Relaxed structures: Cmc21 MoP2(111) on Pbcn CaB2O4(001)

3 cells of MoP2(111) on 2 of CaB2O4(001), with [3-1-2] along [010]; the film is strained by +1.3% and −3.6% in the plane and +0.5% along its normal. The learned potential PET-MAD placed the film on the substrate, for up to three pairs of terminations. DFT then relaxed up to 6 Å on each side of the interface, with the rest of the substrate held and the rest of the film rigid, and the same atoms of each slab alone.

The interface (48 B, 24 Ca, 30 Mo, 96 O and 60 P atoms), relaxed in r2SCAN+rVV10:
258
Lattice="-8.5528 0 0 -4.2764 -11.6217 0 0 0 44.8" pbc="T T F"
O -11.686 -10.671 7.083
O -7.41 -10.671 7.083
B -11.281 -9.414 7.056
B -7.004 -9.414 7.056
O -9.89 -9.2 7.083
O -5.614 -9.2 7.083
O -7.753 -8.239 7.084
O -3.477 -8.239 7.084
B -9.143 -8.024 7.055
B -4.867 -8.024 7.055
O -9.549 -6.768 7.077
O -5.273 -6.768 7.077
Ca -9.45 -11.531 7.822
Ca -5.174 -11.531 7.822
Ca -7.315 -5.906 7.819
Ca -3.038 -5.906 7.819
O -7.968 -3.415 8.015
O -3.692 -3.415 8.015
O -5.831 -2.4 8.019
O -1.555 -2.4 8.019
B -9.339 -3.529 8.323
B -5.063 -3.529 8.323
B -7.202 -2.287 8.326
B -2.925 -2.287 8.326
O -9.794 -4.664 8.821
O -5.518 -4.664 8.821
O -7.659 -1.154 8.827
O -3.382 -1.154 8.827
O -9.534 -10.616 9.894
O -5.257 -10.616 9.894
O -7.395 -6.818 9.893
O -3.119 -6.818 9.893
B -9.965 -9.383 10.115
B -5.688 -9.383 10.115
B -7.827 -8.052 10.114
B -3.55 -8.052 10.114
O -11.346 -9.205 10.256
O -7.07 -9.205 10.256
O -9.208 -8.23 10.256
O -4.931 -8.23 10.256
Ca -9.704 -5.777 10.845
Ca -5.428 -5.777 10.845
Ca -7.567 -0.036 10.847
Ca -3.291 -0.036 10.847
O -9.223 -3.398 11.542
O -4.947 -3.398 11.542
O -7.085 -2.413 11.547
O -2.809 -2.413 11.547
B -7.839 -3.57 11.646
B -3.563 -3.57 11.646
B -5.701 -2.241 11.647
B -1.425 -2.241 11.647
O -7.402 -4.809 11.806
O -3.126 -4.809 11.806
O -5.264 -1.002 11.806
O -0.988 -1.002 11.806
O -11.842 -10.62 12.945
O -7.565 -10.62 12.945
O -9.704 -6.813 12.945
O -5.427 -6.813 12.945
B -11.406 -9.386 13.146
B -7.13 -9.386 13.146
B -9.268 -8.046 13.146
B -4.992 -8.046 13.146
O -10.02 -9.209 13.277
O -5.743 -9.209 13.277
O -7.882 -8.224 13.277
O -3.605 -8.224 13.277
Ca -7.39 -5.811 13.901
Ca -3.114 -5.811 13.901
Ca -5.252 0 13.901
Ca -0.975 0 13.901
O -7.882 -3.398 14.525
O -3.605 -3.398 14.525
O -5.743 -2.413 14.525
O -1.467 -2.413 14.525
B -9.268 -3.575 14.656
B -4.992 -3.575 14.656
B -7.13 -2.235 14.656
B -2.853 -2.235 14.656
O -9.704 -4.809 14.858
O -5.427 -4.809 14.858
O -7.565 -1.002 14.858
O -3.289 -1.002 14.858
O -9.54 -10.62 15.997
O -5.264 -10.62 15.997
O -7.402 -6.813 15.997
O -3.126 -6.813 15.997
B -9.976 -9.386 16.198
B -5.699 -9.386 16.198
B -7.838 -8.046 16.198
B -3.561 -8.046 16.198
O -11.362 -9.209 16.329
O -7.086 -9.209 16.329
O -9.224 -8.224 16.329
O -4.948 -8.224 16.329
Ca -9.716 -5.811 16.953
Ca -5.439 -5.811 16.953
Ca -7.577 0 16.953
Ca -3.301 0 16.953
O -9.224 -3.398 17.577
O -4.948 -3.398 17.577
O -7.086 -2.413 17.577
O -2.809 -2.413 17.577
B -7.838 -3.575 17.708
B -3.561 -3.575 17.708
B -5.699 -2.235 17.708
B -1.423 -2.235 17.708
O -7.402 -4.809 17.91
O -3.126 -4.809 17.91
O -5.264 -1.002 17.91
O -0.988 -1.002 17.91
O -11.853 -10.619 19.038
O -9.701 -6.829 19.037
O -5.465 -6.817 19.043
O -7.582 -10.636 19.08
B -11.426 -9.381 19.228
B -5.015 -8.05 19.209
B -7.146 -9.398 19.27
O -5.759 -9.217 19.343
O -3.627 -8.22 19.29
B -9.282 -8.059 19.278
O -10.046 -9.21 19.423
O -7.9 -8.245 19.44
Ca -9.549 -11.611 20.038
Ca -5.252 -11.61 19.986
Ca -7.425 -5.823 20.007
Ca -3.122 -5.815 19.983
O -7.924 -3.361 20.572
O -3.659 -3.389 20.555
O -5.786 -2.407 20.602
O -1.521 -2.413 20.585
B -9.303 -3.566 20.711
B -5.04 -3.573 20.729
B -7.168 -2.211 20.736
B -2.902 -2.241 20.749
O -9.711 -4.811 20.903
O -5.475 -4.805 20.954
O -7.582 -0.969 20.952
O -3.338 -1.024 21.05
O -2.981 -6.962 21.944
O -5.271 -10.531 22.037
O -9.492 -10.628 22.202
O -7.459 -6.79 22.175
B -5.684 -9.308 22.337
B -3.501 -8.106 22.321
O -4.902 -8.17 22.434
B -9.946 -9.418 22.499
B -7.85 -8.024 22.469
O -11.346 -9.265 22.646
O -7.055 -9.158 22.565
O -9.216 -8.252 22.692
Ca -9.771 -5.834 22.996
Ca -5.401 -5.794 23.036
Ca -11.96 -11.597 23.055
Ca -7.429 -11.55 23.05
O -3.196 -4.814 23.428
O -7.117 -2.416 23.42
O -9.222 -3.435 23.47
O -4.983 -3.362 23.463
B -3.597 -3.591 23.628
O -1.032 -1.011 23.637
B -7.854 -3.559 23.723
B -5.776 -2.294 23.689
B -1.424 -2.261 23.659
O -2.835 -2.414 23.77
O -7.323 -4.734 24.095
O -5.351 -1.057 24.112
P -5.303 -9.065 25.824
P -5.245 -1.226 25.928
Mo -7.241 -5.63 26.114
P -9.637 -5.251 26.074
P -9.443 -10.676 26.239
P -7.96 -7.866 26.189
P -5.196 -6.922 26.17
Mo -2.905 -1.881 26.248
Mo -11.538 -9.508 26.254
P -7.941 -0.122 26.263
P -3.682 -4.045 26.403
P -9.392 -3.099 26.392
Mo -7.185 -10.085 26.972
Mo -2.949 -6.277 27.038
Mo -7.164 -2.308 27.036
P -9.886 -8.017 27.169
P -5.653 -4.15 27.227
P -1.353 -0.282 27.158
P -7.944 -5.824 28.443
P -3.67 -9.733 28.486
P -3.681 -1.933 28.487
Mo -9.807 -10.082 28.703
P -6.444 -8.58 28.721
Mo -5.557 -6.221 28.696
Mo -1.276 -2.342 28.728
P -2.172 -4.718 28.773
P -6.432 -0.818 28.758
P -7.856 -11.451 28.967
P -3.597 -7.626 28.99
P -7.852 -3.715 28.967
Mo -5.606 -10.801 29.549
Mo -9.883 -6.925 29.545
Mo -5.603 -3.05 29.565
P -8.216 -8.665 29.924
P -3.962 -4.799 29.934
P -8.223 -0.918 29.927
P -10.626 -10.323 31.077
P -6.349 -6.45 31.077
P -2.073 -2.576 31.077
Mo -8.248 -10.734 31.326
P -4.844 -9.226 31.342
Mo -3.971 -6.861 31.326
P -9.12 -5.352 31.342
Mo -8.248 -2.987 31.326
P -4.844 -1.478 31.342
P -10.526 -8.228 31.571
P -6.25 -4.354 31.571
P -1.974 -0.48 31.571
Mo -12.541 -11.431 32.153
Mo -8.264 -7.557 32.153
Mo -3.988 -3.683 32.153
P -6.612 -9.317 32.529
P -2.336 -5.443 32.529
P -6.612 -1.569 32.529
P -9.001 -10.988 33.691
P -4.725 -7.114 33.691
P -9.001 -3.24 33.691
Mo -6.621 -11.372 33.913
P -11.739 -9.872 33.92
Mo -10.898 -7.498 33.913
P -7.462 -5.998 33.92
Mo -6.622 -3.624 33.913
P -3.186 -2.124 33.92
P -8.912 -8.89 34.193
P -4.636 -5.016 34.193
P -8.912 -1.143 34.193
Mo -6.65 -8.194 34.734
Mo -2.373 -4.32 34.734
Mo -6.65 -0.446 34.734
P -4.968 -9.948 35.082
P -9.244 -6.074 35.082
P -4.968 -2.2 35.082
P -7.373 -11.584 36.338
P -3.096 -7.71 36.338
P -7.373 -3.836 36.338
Mo -9.264 -8.175 36.435
Mo -4.987 -4.301 36.435
Mo -0.711 -0.427 36.435
P -10.14 -10.553 36.759
P -7.312 -9.447 36.847
P -5.863 -6.679 36.759
P -3.036 -5.574 36.847
P -1.587 -2.805 36.759
P -7.312 -1.7 36.847
Mo -4.993 -8.941 37.142
Mo -9.27 -5.067 37.142
Mo -4.993 -1.194 37.142
P -12.078 -10.614 37.756
P -7.801 -6.74 37.756
P -3.525 -2.866 37.756

The strained slab of Cmc21 MoP2(111) alone (30 Mo and 60 P atoms), relaxed in r2SCAN+rVV10:
90
Lattice="-8.5528 0 0 -4.2764 -11.6217 0 0 0 25.6" pbc="T T F"
P -5.298 -9.041 6.828
P -9.574 -5.167 6.828
P -5.298 -1.293 6.828
P -9.456 -10.77 7.198
Mo -11.521 -9.511 7.194
P -7.938 -7.85 7.208
P -5.179 -6.896 7.198
Mo -7.245 -5.638 7.194
P -3.662 -3.977 7.208
P -9.456 -3.022 7.198
Mo -2.968 -1.764 7.194
P -7.938 -0.103 7.208
Mo -7.18 -10.071 7.913
Mo -2.904 -6.198 7.913
Mo -7.18 -2.324 7.913
P -9.893 -7.997 8.112
P -5.617 -4.123 8.112
P -1.341 -0.249 8.112
P -3.653 -9.694 9.424
P -7.93 -5.821 9.424
P -3.653 -1.947 9.424
Mo -9.798 -10.069 9.647
Mo -5.522 -6.195 9.647
Mo -1.246 -2.321 9.647
P -6.424 -8.563 9.668
P -2.147 -4.689 9.668
P -6.424 -0.815 9.668
P -7.844 -11.456 9.888
P -3.568 -7.582 9.888
P -7.844 -3.708 9.888
Mo -5.593 -10.778 10.478
Mo -9.87 -6.904 10.478
Mo -5.593 -3.03 10.478
P -8.206 -8.649 10.853
P -3.93 -4.776 10.853
P -8.206 -0.902 10.853
P -10.609 -10.303 12.003
P -6.333 -6.429 12.003
P -2.056 -2.555 12.003
Mo -8.231 -10.714 12.252
P -4.827 -9.205 12.268
Mo -3.955 -6.84 12.252
P -9.104 -5.331 12.268
Mo -8.231 -2.966 12.252
P -4.827 -1.457 12.268
P -10.51 -8.207 12.498
P -6.233 -4.333 12.498
P -1.957 -0.459 12.498
Mo -12.524 -11.411 13.08
Mo -8.248 -7.537 13.08
Mo -3.971 -3.663 13.08
P -6.596 -9.297 13.456
P -2.319 -5.423 13.456
P -6.596 -1.549 13.456
P -8.984 -10.967 14.618
P -4.708 -7.093 14.618
P -8.984 -3.22 14.618
Mo -6.605 -11.351 14.839
P -11.722 -9.852 14.847
Mo -10.881 -7.478 14.839
P -7.445 -5.978 14.847
Mo -6.605 -3.604 14.839
P -3.169 -2.104 14.847
P -8.895 -8.87 15.12
P -4.619 -4.996 15.12
P -8.895 -1.122 15.12
Mo -6.633 -8.174 15.661
Mo -2.357 -4.3 15.661
Mo -6.633 -0.426 15.661
P -4.951 -9.928 16.009
P -9.227 -6.054 16.009
P -4.951 -2.18 16.009
P -7.356 -11.564 17.264
P -3.08 -7.69 17.264
P -7.356 -3.816 17.264
Mo -9.247 -8.154 17.361
Mo -4.971 -4.28 17.361
Mo -0.694 -0.406 17.361
P -10.123 -10.533 17.685
P -5.847 -6.659 17.685
P -1.57 -2.785 17.685
P -7.296 -9.427 17.773
P -3.019 -5.553 17.773
P -7.296 -1.679 17.773
Mo -4.977 -8.921 18.069
Mo -9.253 -5.047 18.069
Mo -4.977 -1.173 18.069
P -12.061 -10.594 18.683
P -7.785 -6.72 18.683
P -3.508 -2.846 18.683
